Relaxed crystal structures

SrLaVO4 (I4mm), relaxed in r2SCAN+U:
{"group": "I4mm", "cell": {"a": 3.867, "c": 12.681}, "sites": [["Sr", "2a", 0, 0, 0.357], ["La", "2a", 0, 0, 0.6448], ["V", "2a", 0, 0, -0.002], ["O", "4b", 0, 0.5, 0.004], ["O", "2a", 0, 0, 0.1658], ["O", "2a", 0, 0, 0.827]]}

Sr5La2V2O11 (I4/mmm), relaxed in r2SCAN+U:
{"group": "I4/mmm", "cell": {"a": 3.818, "c": 40.994}, "sites": [["Sr", "2b", 0, 0, 0.5], ["Sr", "4e", 0, 0, 0.0613], ["Sr", "4e", 0, 0, 0.3764], ["La", "4e", 0, 0, 0.2847], ["V", "4e", 0, 0, 0.1703], ["O", "2a", 0, 0, 0], ["O", "4e", 0, 0, 0.4381], ["O", "4e", 0, 0, 0.1207], ["O", "4e", 0, 0, 0.2267], ["O", "8g", 0, 0.5, 0.1744]]}

Ba2Sr5V2O11 (I4/mmm), relaxed in r2SCAN+U:
{"group": "I4/mmm", "cell": {"a": 3.887, "c": 40.953}, "sites": [["Sr", "2b", 0, 0, 0.5], ["Ba", "4e", 0, 0, 0.0643], ["Sr", "4e", 0, 0, 0.3685], ["Sr", "4e", 0, 0, 0.2829], ["V", "4e", 0, 0, 0.175], ["O", "2a", 0, 0, 0], ["O", "4e", 0, 0, 0.436], ["O", "4e", 0, 0, 0.1286], ["O", "4e", 0, 0, 0.2216], ["O", "8g", 0, 0.5, 0.1746]]}

Sr7V2O10 (I4/mmm), relaxed in r2SCAN+U:
{"group": "I4/mmm", "cell": {"a": 3.811, "c": 40.624}, "sites": [["Sr", "2b", 0, 0, 0.5], ["Sr", "4e", 0, 0, 0.4071], ["Sr", "4e", 0, 0, 0.1572], ["Sr", "4e", 0, 0, 0.2812], ["V", "4e", 0, 0, 0.0492], ["O", "8g", 0, 0.5, 0.0425], ["O", "4e", 0, 0, 0.0976], ["O", "4e", 0, 0, 0.3438], ["O", "4e", 0, 0, 0.2192]]}
